Relaxed surfaces of BiRh3O6 (C2/m)

Miller indices refer to the conventional cell with roughly a = 5.4 Å, b = 9.3 Å, c = 5.5 Å, beta = 109.2°. A slab's termination, or an adsorbate's site, needn't be the most stable one. Unless it was free, the lattice is the bulk crystal's, which may come from another functional.

A (112) slab (12 Bi, 72 O and 36 Rh atoms), relaxed in r2SCAN:
120
Lattice="10.6468 0 0 -0.9159 12.029 0 0 0 26.7931" pbc="T T F"
O 3.256 0.943 6.988
O 8.868 1.21 7.686
Rh 4.682 2 7.692
O 1.482 10.817 7.693
O 6.79 10.965 7.733
Rh 1.579 0.539 7.903
O 3.621 3.673 7.864
Rh 3.362 11.446 7.906
Rh 8.727 11.386 7.978
Rh 6.99 0.749 8.067
Bi 1.735 4.366 8.1
O 9.298 4.074 8.336
O 4.002 9.633 8.325
Bi 7.771 5.402 8.391
O 9.378 9.586 8.365
O 0.932 2.445 8.458
O 6.373 2.645 8.652
O 1.377 8.149 8.909
O 6.708 8.205 8.975
Rh 0.524 9.922 9.161
Rh 5.809 9.987 9.16
O -0.531 11.837 9.231
O 4.808 11.829 9.239
Bi 9.657 2.308 9.426
O 9.177 6.722 9.531
O 4.045 6.828 9.614
Rh 3.115 8.616 9.805
Rh 8.445 8.631 9.855
O 1.414 5.237 10.211
Bi 5.053 1.913 10.295
O 6.743 5.391 10.338
Rh 0.484 7.117 10.409
O 2.1 10.308 10.411
O 7.426 10.325 10.401
Rh 5.782 7.233 10.498
O 4.915 9.047 10.737
O -0.332 8.959 10.763
O 4.138 3.941 11.072
Rh 3.183 5.805 11.137
O 9.332 4.02 11.16
Rh 8.498 5.866 11.327
O 2.205 7.584 11.315
O 7.56 7.734 11.467
O 1.372 2.608 11.787
O 6.656 2.648 11.897
Rh 0.524 4.42 11.93
Rh 5.835 4.508 12.032
O -0.328 6.268 12.057
O 4.894 6.315 12.074
Bi 1.262 9.698 12.319
Bi 6.621 9.699 12.306
O 9.286 1.28 12.509
O 4.017 1.247 12.598
Rh 3.13 3.061 12.674
Rh 8.462 3.068 12.739
O 2.322 4.918 12.772
O 7.646 4.991 12.968
O 0.411 11.746 13.156
O 5.664 11.877 13.236
Rh 0.452 1.668 13.288
Rh 5.766 1.714 13.505
O 10.285 3.535 13.557
O 4.892 3.666 13.637
O 8.303 10.421 13.825
O 2.981 10.494 14.021
Rh 3.089 0.321 14.119
Rh 8.404 0.314 14.054
O 2.202 2.136 14.195
O 7.58 2.103 14.284
Bi 4.041 5.714 14.474
Bi 9.329 5.713 14.487
O 0.409 9.097 14.72
O 5.631 9.144 14.736
Rh -0.532 10.904 14.761
O 10.21 0.735 14.896
Rh 4.779 10.992 14.863
O 4.846 0.774 15.007
O 8.389 7.678 15.327
O 3.098 7.828 15.478
Rh 7.452 9.546 15.466
O 6.618 11.392 15.634
Rh 2.12 9.607 15.657
O 1.165 11.471 15.721
O 5.635 6.453 16.03
O 0.388 6.365 16.056
Rh -0.479 8.178 16.295
O 3.202 5.103 16.382
O 8.524 5.087 16.392
Rh 4.819 8.294 16.384
Bi 1.166 1.469 16.498
O 9.206 10.02 16.455
O 3.889 10.175 16.582
Rh 7.505 6.78 16.939
Rh 2.188 6.796 16.988
O 1.258 8.584 17.179
O 6.773 8.69 17.262
Bi 7.209 1.075 17.367
O 0.495 3.583 17.554
O 5.834 3.575 17.562
Rh 10.141 5.425 17.634
Rh 4.778 5.49 17.632
O 9.241 7.207 17.818
O 3.926 7.263 17.884
O 10.493 0.738 18.142
O 5.287 0.937 18.335
O 6.572 5.826 18.428
Bi 8.179 10.01 18.402
O 1.301 5.779 18.468
O 6.651 11.338 18.457
Rh 9.875 2.634 18.726
Bi 3.568 11.046 18.694
Rh 7.223 4.025 18.815
Rh 4.64 2.844 18.89
Rh 1.941 3.966 18.887
O 1.682 11.739 18.929
Rh 1.537 1.383 19.101
O 7.998 2.173 19.107
O 9.16 4.447 19.06
O 3.82 4.595 19.1
O 2.962 2.44 19.805

A (131) slab (5 Bi, 30 O and 15 Rh atoms), relaxed in r2SCAN:
50
Lattice="7.1195 0 0 3.1349 8.3317 0 0 0 23.6977" pbc="T T F"
O 5.528 0.022 7.286
O 2.802 5.755 7.345
Rh 3.715 0.932 7.431
Rh 2.35 3.746 7.449
O 1.849 1.763 7.481
O 4.247 2.903 7.461
Rh 8.025 6.424 7.451
O 6.155 7.302 7.523
Bi 3.633 7.756 7.458
O 7.586 4.473 7.617
O 3.441 0.817 9.37
O 2.211 3.588 9.401
O 7.964 6.434 9.439
Rh 1.601 1.646 9.539
Bi 4.617 3.07 9.575
Rh 7.49 4.445 9.633
Rh 6.079 7.196 9.57
O 4.179 7.981 9.649
O 6.862 2.517 9.797
O 5.573 5.176 9.864
O 1.494 1.553 11.551
O 6.039 7.152 11.629
O 7.351 4.411 11.737
Rh 6.785 2.403 11.849
Bi 8.352 6.569 11.849
Rh 4.116 7.949 11.782
Rh 5.469 5.19 11.916
O 6.218 0.396 11.96
O 4.956 3.254 12.146
O 3.546 5.987 12.068
O 4.012 7.963 13.834
O 6.707 2.29 13.9
O 5.406 5.158 14.049
Rh 6.079 0.362 14.065
Bi 1.833 1.737 14.123
Rh 3.506 5.942 14.127
Rh 4.849 3.161 14.159
O 4.239 1.219 14.297
O 3.009 3.989 14.328
O 8.741 6.704 14.258
O 5.984 0.334 16.081
Rh 4.1 1.061 16.249
O 2.203 1.904 16.237
O 4.601 3.043 16.217
Bi 5.952 5.382 16.239
O 3.43 5.837 16.175
Rh 8.68 6.715 16.247
Rh 2.735 3.875 16.267
O 8.041 4.785 16.412
O 6.783 7.383 16.353

A (13-3) slab (7 Bi, 42 O and 21 Rh atoms), relaxed in r2SCAN with the first 30 atoms held:
70
Lattice="9.2355 0 0 3.1019 8.8925 0 0 0 27.0557" pbc="T T F"
O 5.414 7.492 11.785
O 8.52 7.535 11.804
O 11.546 7.528 11.812
Rh 2.329 0.658 12.029
Rh 5.389 0.683 12.048
Rh 8.477 0.67 12.038
Bi 5.41 5.117 12.038
O 2.299 2.698 12.273
O 5.405 2.741 12.291
O 8.509 2.705 12.264
O 6.938 0.725 13.388
O 0.808 0.768 13.406
O 3.834 0.76 13.415
Rh 3.866 2.795 13.641
Rh 6.954 2.783 13.631
Bi 10.035 7.242 13.641
Rh 10.014 2.808 13.65
O 3.899 4.83 13.867
O 6.925 4.823 13.875
O 10.03 4.866 13.893
O 2.327 2.85 14.991
O 5.433 2.893 15.009
O 8.459 2.885 15.018
Bi 2.323 0.474 15.244
Rh 2.344 4.908 15.234
Rh 8.492 4.92 15.244
Rh 5.404 4.933 15.253
O 11.55 6.948 15.478
O 5.42 6.991 15.496
O 8.524 6.956 15.469
Bi 3.966 6.573 7.806
O 10.035 3.646 8.237
O 6.877 3.607 8.562
O 3.851 3.255 8.651
O 11.702 7.666 9.02
O 8.468 7.955 9.046
Bi 5.322 1.331 9.087
Rh 2.419 4.561 9.093
Rh 8.401 4.664 9.101
O 5.315 7.699 9.069
Rh 5.296 4.534 9.187
O 10.016 5.65 9.665
O 6.874 5.555 10.135
Bi 9.929 2.86 10.293
Rh 6.938 7.525 10.333
Rh 10.045 7.508 10.253
O 3.808 5.459 10.379
Rh 3.855 7.501 10.463
O 3.894 0.657 10.645
O 0.777 0.579 10.71
O 6.905 0.633 10.67
O 3.864 5.095 16.508
O 10.04 5.076 16.524
O 6.954 4.992 16.565
Bi 7.036 2.396 16.791
Rh 6.967 7.049 16.84
Rh 3.867 7.073 16.826
Rh 10.035 7.066 16.826
O 0.846 0.247 17.034
O 3.791 0.192 17.023
O 6.92 0.24 16.97
O 5.416 7.198 18.104
O 8.511 7.258 18.083
O 11.557 7.277 18.072
Rh 5.373 0.327 18.428
Rh 8.501 0.342 18.428
Rh 2.303 0.237 18.52
O 6.926 0.618 19.495
O 0.741 0.454 19.606
O 3.869 0.517 19.554

A (001) slab (6 Bi, 36 O and 18 Rh atoms), relaxed in r2SCAN:
60
Lattice="5.3365 0 0 0 9.2129 0 0 0 30.5235" pbc="T T F"
Bi 0.942 0 7.401
O 4.635 0 8.726
O 1.736 1.427 8.745
O 1.736 7.786 8.745
O 4.442 3.06 8.926
O 1.741 4.606 8.914
O 4.442 6.153 8.926
Rh 2.717 0 9.929
Rh 5.335 1.585 9.943
Rh 2.664 3.08 9.855
Rh 5.315 4.606 9.88
Rh 2.664 6.133 9.855
Rh 5.335 7.628 9.943
O 0.965 0 10.931
O 3.585 1.51 10.946
O 3.421 4.606 10.933
O 3.585 7.703 10.946
O 0.901 3.091 10.96
O 0.901 6.122 10.96
Bi 4.541 0 12.598
Bi 1.691 4.606 12.559
O 2.755 0 14.196
O 5.327 1.514 14.197
O 2.649 3.102 14.236
O 2.649 6.111 14.236
O 5.327 7.699 14.197
O 5.322 4.606 14.257
Rh 0.917 0 15.242
Rh 3.568 1.554 15.258
Rh 0.886 3.053 15.266
Rh 3.537 4.606 15.281
Rh 0.886 6.16 15.266
Rh 3.568 7.659 15.258
O 4.469 0 16.267
O 1.805 1.504 16.288
O 4.464 3.092 16.326
O 1.699 4.606 16.328
O 4.464 6.121 16.326
O 1.805 7.709 16.288
Bi 5.25 4.606 17.926
Bi 2.764 0 17.965
O 1.033 0 19.59
O 3.553 1.515 19.564
O 0.87 3.097 19.577
O 3.489 4.606 19.592
O 0.87 6.116 19.577
O 3.553 7.698 19.564
Rh 4.476 0 20.644
Rh 4.456 3.022 20.58
Rh 1.737 4.606 20.595
Rh 4.456 6.191 20.58
Rh 1.791 1.526 20.669
Rh 1.791 7.687 20.669
O 2.714 0 21.61
O 0.013 1.546 21.597
O 0.013 7.666 21.597
O 2.719 3.179 21.779
O 5.156 4.606 21.797
O 2.719 6.033 21.779
Bi 3.513 4.606 23.122

A (10-1) slab (5 Bi, 30 O and 15 Rh atoms), relaxed in r2SCAN:
50
Lattice="6.4307 0 0 0 9.2129 0 0 0 23.699" pbc="T T F"
O 5.106 3.165 7.282
O 5.106 6.048 7.282
O 5.07 0 7.415
Rh 6.402 1.543 7.419
Rh 0.077 4.606 7.432
Rh 6.402 7.67 7.419
O 1.399 3.048 7.532
Bi 3.503 4.606 7.503
O 1.399 6.165 7.532
O 1.248 0 7.555
O 0.142 1.547 9.378
O 0.208 4.606 9.417
O 0.142 7.666 9.378
Bi 4.61 0 9.539
Rh 1.456 0 9.591
Rh 1.513 3.047 9.572
Rh 1.513 6.166 9.572
O 2.879 4.606 9.733
O 2.85 1.499 9.795
O 2.85 7.714 9.795
O 1.646 0 11.647
O 1.579 3.113 11.638
O 1.579 6.1 11.638
Rh 2.955 1.54 11.85
Rh 2.955 4.606 11.85
Bi 6.171 4.606 11.85
Rh 2.955 7.673 11.85
O 4.265 0 12.052
O 4.332 3.113 12.061
O 4.332 6.1 12.061
O 3.061 1.499 13.904
O 3.061 7.714 13.904
O 3.032 4.606 13.966
Rh 4.455 0 14.108
Rh 4.398 3.047 14.127
Rh 4.398 6.166 14.127
Bi 1.3 0 14.16
O 5.769 1.547 14.321
O 5.703 4.606 14.282
O 5.769 7.666 14.321
O 4.662 0 16.144
O 4.512 3.048 16.167
Bi 2.408 4.606 16.196
O 4.512 6.165 16.167
O 0.841 0 16.284
Rh 5.94 1.543 16.28
Rh 5.834 4.606 16.267
Rh 5.94 7.67 16.28
O 0.805 3.165 16.417
O 0.805 6.048 16.417

A (11-3) slab (12 Bi, 72 O and 36 Rh atoms), relaxed in r2SCAN:
120
Lattice="10.6468 0 0 1.8113 13.4308 0 0 0 25.5596" pbc="T T F"
O 5.568 6.758 7.328
O 4.081 4.279 7.412
Rh 0.87 4.686 7.612
O 1.472 2.813 7.71
Rh 3.72 6.189 7.791
O 8.307 8.144 7.878
Rh 5.846 4.94 7.966
Rh 9.171 6.371 8.016
Bi 6.226 1.138 8.138
O 4.247 1.468 8.092
O 3.059 7.995 8.111
O 9.741 4.494 8.189
Bi 2.389 13.051 8.202
O 6.779 3.167 8.531
Rh 1.154 7.567 8.543
O 11.061 9.424 8.529
O 5.686 9.54 8.593
O 1.99 5.756 8.676
Rh 6.534 7.755 8.782
O 7.4 5.842 8.885
O 3.054 11.146 8.949
Bi 3.145 3.033 8.981
O 8.396 10.901 9.095
Rh 9.254 9.125 9.339
O 11.274 12.525 9.306
O 10.12 7.222 9.457
Rh 3.928 9.137 9.481
O 5.801 12.34 9.754
Rh 11.936 10.571 9.931
O 1.33 0.357 10.045
Bi 8.286 3.976 9.963
O 4.918 7.512 10.048
Rh 6.652 10.557 10.022
O 6.568 0.433 10.185
O 7.493 8.68 10.327
Rh 9.35 11.987 10.482
O 2.192 8.925 10.638
Rh 4.028 11.986 10.605
O 9.252 1.933 10.799
O 10.206 10.19 10.863
O 4.003 1.767 10.998
O 4.847 10.168 10.973
Rh 10.15 0.059 11.081
Rh 6.653 13.393 11.22
O 2.141 11.693 11.384
O 1.365 3.199 11.544
O 6.662 3.273 11.589
O 7.717 11.638 11.604
Rh 2.219 1.416 11.828
Rh 7.533 1.428 11.79
Bi 11.25 8.08 11.855
Bi 5.845 8.187 11.92
O 10.231 13.055 11.976
O 4.057 4.604 12.231
O 9.343 4.641 12.232
O 4.871 12.975 12.169
Rh 10.22 2.813 12.409
Rh 4.876 2.811 12.518
O 0.404 0.931 12.672
O 5.808 0.915 12.787
O 1.321 6.103 12.773
O 6.725 6.087 12.887
Rh 2.253 4.207 13.041
Rh 7.556 4.205 13.151
O 3.072 2.413 13.329
O 8.433 2.376 13.328
O 4.069 7.473 13.39
O 9.357 7.393 13.583
Bi 3.095 12.261 13.64
Rh 4.91 5.601 13.732
Bi 8.337 12.368 13.705
Rh 10.243 5.59 13.769
O 11.114 3.745 13.97
O 5.764 3.818 14.016
O 1.223 8.811 13.956
O 6.799 8.756 14.175
Rh 2.287 7.055 14.34
Rh 7.625 6.959 14.478
O 3.126 5.251 14.562
O 4.094 10.28 14.586
O 9.381 10.259 14.697
O 8.524 5.084 14.761
O 6.749 11.524 14.921
Rh 4.913 8.463 14.955
Rh 10.237 8.462 15.078
O 12.094 11.768 15.233
O 11.208 6.585 15.374
O 5.8 6.66 15.515
Rh 2.288 9.891 15.537
O 4.022 12.936 15.511
Bi 9.49 3.041 15.597
Rh 7.652 9.877 15.629
O 3.14 8.108 15.805
Rh 5.012 11.311 16.079
O 9.467 13.226 16.102
Rh 10.334 11.323 16.221
O 8.313 7.923 16.254
O 11.192 9.547 16.464
Bi 3.984 3.985 16.578
O 5.886 9.302 16.611
O 10.376 1.176 16.675
Rh 2.406 12.693 16.778
O 5.139 1.262 16.884
O 10.997 3.85 17.029
O 3.255 10.909 16.967
O 8.526 11.025 17.031
Rh 7.787 12.881 17.017
O 8.035 2.523 17.371
Bi 0.903 5.879 17.422
Bi 6.551 7.398 17.358
O 5.881 12.453 17.448
Rh 8.605 0.647 17.544
O 2.882 5.549 17.467
Rh 1.283 2.078 17.594
O 11.28 12.305 17.682
Rh 3.409 0.828 17.769
O 5.657 4.205 17.849
Rh 6.259 2.331 17.947
O 3.048 2.738 18.148
O 1.561 0.259 18.232

A (13-3) slab (7 Bi, 42 O and 21 Rh atoms), relaxed in r2SCAN:
70
Lattice="9.2355 0 0 3.1019 8.8925 0 0 0 26.8298" pbc="T T F"
O 3.825 4.76 7.637
O 10.007 4.394 7.833
O 6.803 4.311 7.894
Rh 5.36 5.243 8.647
Bi 5.408 0.922 8.723
Rh 2.295 5.108 8.778
O 8.49 7.73 8.79
Rh 8.358 4.837 8.874
O 11.567 7.107 8.937
O 5.387 7.228 8.898
Bi 9.969 3.112 10.106
O 3.909 5.397 10.139
O 9.89 5.418 10.115
O 6.914 5.45 10.175
Rh 3.853 7.428 10.191
Rh 10.036 7.421 10.17
Rh 6.938 7.462 10.178
O 6.893 0.629 10.259
O 3.911 0.664 10.259
O 0.76 0.588 10.393
O 5.432 7.545 11.517
O 8.517 7.665 11.536
O 11.509 7.545 11.574
Rh 2.306 0.702 11.73
Rh 8.481 0.703 11.734
Rh 5.389 0.772 11.748
Bi 5.383 5.167 11.854
O 8.582 2.744 12.005
O 5.39 2.843 12.02
O 2.259 2.729 12.085
O 0.773 0.739 13.06
O 3.867 0.794 13.061
O 6.918 0.775 13.07
Rh 3.866 2.795 13.415
Rh 6.96 2.828 13.38
Rh 10.008 2.763 13.45
Bi 10.035 7.242 13.415
O 3.865 4.796 13.769
O 10.05 4.815 13.76
O 6.959 4.851 13.77
O 5.473 2.862 14.745
O 2.342 2.748 14.81
O 8.386 2.847 14.825
Bi 2.35 0.424 14.975
Rh 2.343 4.819 15.081
Rh 5.427 4.889 15.1
Rh 8.487 4.888 15.096
O 11.553 6.819 15.294
O 5.403 6.938 15.313
O 8.561 6.938 15.256
O 6.972 5.003 16.437
O 3.822 4.927 16.571
O 10.075 4.962 16.571
Rh 6.981 7.056 16.639
O 0.819 0.141 16.655
O 3.824 0.194 16.691
O 7.078 0.173 16.715
Bi 6.999 2.479 16.724
Rh 3.897 7.021 16.651
Rh 10.034 7.062 16.66
O 5.448 7.256 17.932
O 8.503 7.376 17.893
Rh 8.61 0.754 17.956
O 11.58 6.753 18.04
Rh 5.437 0.483 18.052
Bi 2.325 4.668 18.107
Rh 2.372 0.348 18.182
O 0.929 1.28 18.935
O 6.962 1.196 18.996
O 3.908 0.831 19.193

A (101) slab (7 Bi, 42 O and 21 Rh atoms), relaxed in r2SCAN with the first 30 atoms held:
70
Lattice="8.902 0 0 0 9.2129 0 0 0 27.0747" pbc="T T F"
O 6.675 1.51 11.82
O 6.705 4.606 11.783
O 6.675 7.703 11.82
Rh 4.639 1.554 12.045
Bi 0.188 4.606 12.045
Rh 4.639 4.606 12.045
Rh 4.639 7.659 12.045
O 2.603 1.51 12.27
O 2.573 4.606 12.306
O 2.603 7.703 12.27
O 4.573 0 13.388
O 4.543 3.097 13.425
O 4.543 6.116 13.425
Rh 2.507 0 13.65
Bi 6.958 0 13.65
Rh 2.507 3.053 13.65
Rh 2.507 6.16 13.65
O 0.441 0 13.911
O 0.471 3.097 13.875
O 0.471 6.116 13.875
O 2.412 1.51 15.03
O 2.442 4.606 14.993
O 2.412 7.703 15.03
Rh 0.376 1.554 15.255
Rh 0.376 4.606 15.255
Bi 4.827 4.606 15.255
Rh 0.376 7.659 15.255
O 7.242 1.51 15.48
O 7.211 4.606 15.516
O 7.242 7.703 15.48
Bi 7.786 0 7.803
O 1.577 0 8.164
O 1.744 3.115 8.451
O 1.744 6.098 8.451
O 6.587 1.432 9.015
O 6.587 7.781 9.015
O 6.67 4.606 9.148
Rh 0.696 1.612 9.18
Bi 3.344 4.606 9.168
Rh 0.696 7.6 9.18
Rh 0.716 4.606 9.289
O 8.646 0 10.039
Bi 2.512 0 10.2
O 8.698 3.047 10.27
Rh 6.71 3.08 10.342
Rh 6.71 6.133 10.342
O 8.698 6.166 10.27
Rh 6.711 0 10.413
O 4.695 3.1 10.686
O 4.695 6.113 10.686
O 4.772 0 10.755
O 0.205 3.077 16.522
O 0.205 6.136 16.522
O 0.289 0 16.58
Bi 2.93 0 16.751
Rh 7.135 0 16.847
Rh 7.13 3.062 16.839
Rh 7.13 6.151 16.839
O 5.088 0 16.98
O 5.067 3.129 17.064
O 5.067 6.083 17.064
O 6.929 1.521 18.095
O 6.992 4.606 18.118
O 6.929 7.691 18.095
Rh 4.966 1.565 18.446
Rh 4.966 7.648 18.446
Rh 5.067 4.606 18.536
O 4.67 0 19.49
O 4.831 3.043 19.606
O 4.831 6.169 19.606

A (101) slab (7 Bi, 42 O and 21 Rh atoms), relaxed in r2SCAN with the first 30 atoms held:
70
Lattice="8.902 0 0 0 9.2129 0 0 0 27.0747" pbc="T T F"
O 6.675 1.51 11.82
O 6.705 4.606 11.783
O 6.675 7.703 11.82
Rh 4.639 1.554 12.045
Bi 0.188 4.606 12.045
Rh 4.639 4.606 12.045
Rh 4.639 7.659 12.045
O 2.603 1.51 12.27
O 2.573 4.606 12.306
O 2.603 7.703 12.27
O 4.573 0 13.388
O 4.543 3.097 13.425
O 4.543 6.116 13.425
Rh 2.507 0 13.65
Bi 6.958 0 13.65
Rh 2.507 3.053 13.65
Rh 2.507 6.16 13.65
O 0.441 0 13.911
O 0.471 3.097 13.875
O 0.471 6.116 13.875
O 2.412 1.51 15.03
O 2.442 4.606 14.993
O 2.412 7.703 15.03
Rh 0.376 1.554 15.255
Rh 0.376 4.606 15.255
Bi 4.827 4.606 15.255
Rh 0.376 7.659 15.255
O 7.242 1.51 15.48
O 7.211 4.606 15.516
O 7.242 7.703 15.48
Bi 7.815 0 7.819
O 1.576 0 8.166
O 1.802 3.129 8.425
O 1.802 6.084 8.425
O 6.593 1.437 9.02
O 6.593 7.776 9.02
Bi 3.407 4.606 9.14
O 6.591 4.606 9.148
Rh 0.714 1.639 9.166
Rh 0.714 7.574 9.166
Rh 0.762 4.606 9.269
O 8.658 0 10.027
Bi 2.496 0 10.212
Rh 6.707 3.081 10.338
O 8.694 3.076 10.252
Rh 6.707 6.131 10.338
O 8.694 6.137 10.252
Rh 6.709 0 10.411
O 4.693 3.096 10.684
O 4.693 6.117 10.684
O 4.766 0 10.755
O 0.204 3.076 16.524
O 0.204 6.137 16.524
O 0.293 0 16.58
Bi 2.941 0 16.755
Rh 7.141 0 16.847
Rh 7.127 3.061 16.841
Rh 7.127 6.152 16.841
O 5.093 0 16.977
O 5.064 3.135 17.055
O 5.064 6.078 17.055
O 6.937 1.52 18.098
O 6.991 4.606 18.118
O 6.937 7.693 18.098
Rh 4.981 1.563 18.453
Rh 5.064 4.606 18.539
Rh 4.981 7.65 18.453
O 4.691 0 19.511
O 4.831 3.045 19.612
O 4.831 6.168 19.612

A (023) slab (14 Bi, 84 O and 42 Rh atoms), relaxed in r2SCAN with the first 52 atoms held:
140
Lattice="10.673 0 0 0.8932 14.8204 0 0 0 26.1099" pbc="T T F"
Bi 1.781 13.853 10.962
Bi 7.117 13.853 10.962
O 0.86 8.964 11.094
O 6.197 8.964 11.094
Rh 2.668 5.744 11.233
Rh 8.005 5.744 11.233
O 4.43 2.51 11.365
O 9.766 2.51 11.365
O 3.575 7.56 11.65
O 8.911 7.56 11.65
Rh 5.336 4.295 11.794
Rh 10.673 4.295 11.794
O 1.762 1.03 11.938
O 7.098 1.03 11.938
O 0.907 6.081 12.223
O 6.243 6.081 12.223
Rh 2.668 2.847 12.355
Rh 8.005 2.847 12.355
O 5.369 14.447 12.494
O 10.706 14.447 12.494
Bi 4.449 9.558 12.626
Bi 9.785 9.558 12.626
O 3.529 4.669 12.758
O 8.865 4.669 12.758
Rh 5.336 1.449 12.897
Rh 10.673 1.449 12.897
O 2.655 13.035 13.029
O 7.991 13.035 13.029
O 0.907 3.265 13.314
O 6.243 3.265 13.314
Rh 2.668 0 13.458
Rh 8.005 0 13.458
O 5.323 11.555 13.603
O 10.66 11.555 13.603
O 3.575 1.785 13.887
O 8.911 1.785 13.887
Rh 0.893 13.372 14.02
Rh 6.23 13.372 14.02
O 2.701 10.152 14.159
O 8.038 10.152 14.159
Bi 1.781 5.263 14.29
Bi 7.117 5.263 14.29
O 0.86 0.373 14.422
O 6.197 0.373 14.422
Rh 3.561 11.974 14.561
Rh 8.898 11.974 14.561
O 5.323 8.74 14.694
O 10.66 8.74 14.694
O 4.468 13.79 14.978
O 9.804 13.79 14.978
Rh 0.893 10.525 15.122
Rh 6.23 10.525 15.122
O 8.239 0.417 6.454
O 10.963 7.604 6.978
O 2.545 1.031 7.11
O 9.069 5.419 7.531
Rh 9.601 0.742 7.609
Bi 8.977 7.482 7.645
Bi 2.184 7.676 7.604
O 1.821 12.539 7.553
O 7.138 12.544 7.595
Rh 2.981 14.153 7.749
Rh 8.25 14.16 7.702
Rh 4.264 0.625 7.789
O 5.083 2.473 7.858
O 10.253 2.478 7.97
O 4.515 11.213 8.146
O 9.834 11.177 8.144
Rh 5.36 12.949 8.504
Rh 10.73 12.96 8.482
O 1.829 9.604 8.597
O 7.185 9.697 8.681
Bi 8.811 3.821 8.797
O 1.094 14.714 8.822
O 6.601 14.656 8.854
Rh 2.739 11.448 8.99
Rh 8.073 11.459 9.005
Bi 3.648 2.885 9.236
O 4.45 8.288 9.229
O 8.924 13.321 9.4
O 3.533 13.245 9.478
O 1.768 6.875 9.645
Rh 10.67 9.998 9.572
Rh 5.408 10.061 9.565
O 7.141 6.813 9.762
O 0.977 11.772 9.942
O 6.363 11.837 10.032
Rh 8.086 8.589 10.123
Rh 2.711 8.644 10.205
O 4.426 5.326 10.303
O 9.765 5.294 10.282
O 8.972 10.38 10.536
Rh 10.614 7.216 10.617
O 3.628 10.416 10.572
Rh 5.358 7.142 10.656
O 1.768 3.968 10.902
O 7.107 3.965 10.913
O 2.661 7.205 15.309
O 7.979 7.267 15.312
O 1.81 12.359 15.57
O 7.137 12.354 15.571
Rh 3.542 9.076 15.695
Rh 8.886 9.085 15.7
O 10.711 5.861 15.776
O 5.354 5.833 15.902
O 4.437 10.859 16.001
O 9.784 10.858 15.987
O 7.858 4.556 16.237
Rh 0.875 7.659 16.25
Rh 6.211 7.672 16.258
O 2.605 4.392 16.432
Bi 3.935 0.64 16.6
O 1.77 9.429 16.551
O 7.109 9.442 16.552
Bi 9.184 0.46 16.738
Rh 8.886 6.214 16.793
Rh 3.55 6.207 16.853
O 10.519 2.935 17.104
O 4.421 7.974 17.099
O 9.791 7.973 17.096
O 5.292 2.976 17.304
Rh 0.82 4.707 17.358
Rh 6.233 4.835 17.422
O 5.864 0.216 17.546
O 0.455 0.098 17.625
O 1.737 6.512 17.65
O 7.13 6.594 17.668
Bi 2.214 13.009 17.697
Bi 7.359 12.98 17.706
O 9.288 13.534 17.662
O 4.094 13.791 17.687
Rh 6.794 2.003 18.148
Rh 3.431 3.611 18.063
Rh 1.152 2.2 18.241
O 9.728 5.08 18.172
Rh 9.053 3.23 18.416
O 4.495 5.232 18.355
O 2.987 1.776 18.461
O 8.564 1.329 18.718
O 7.202 3.79 18.819
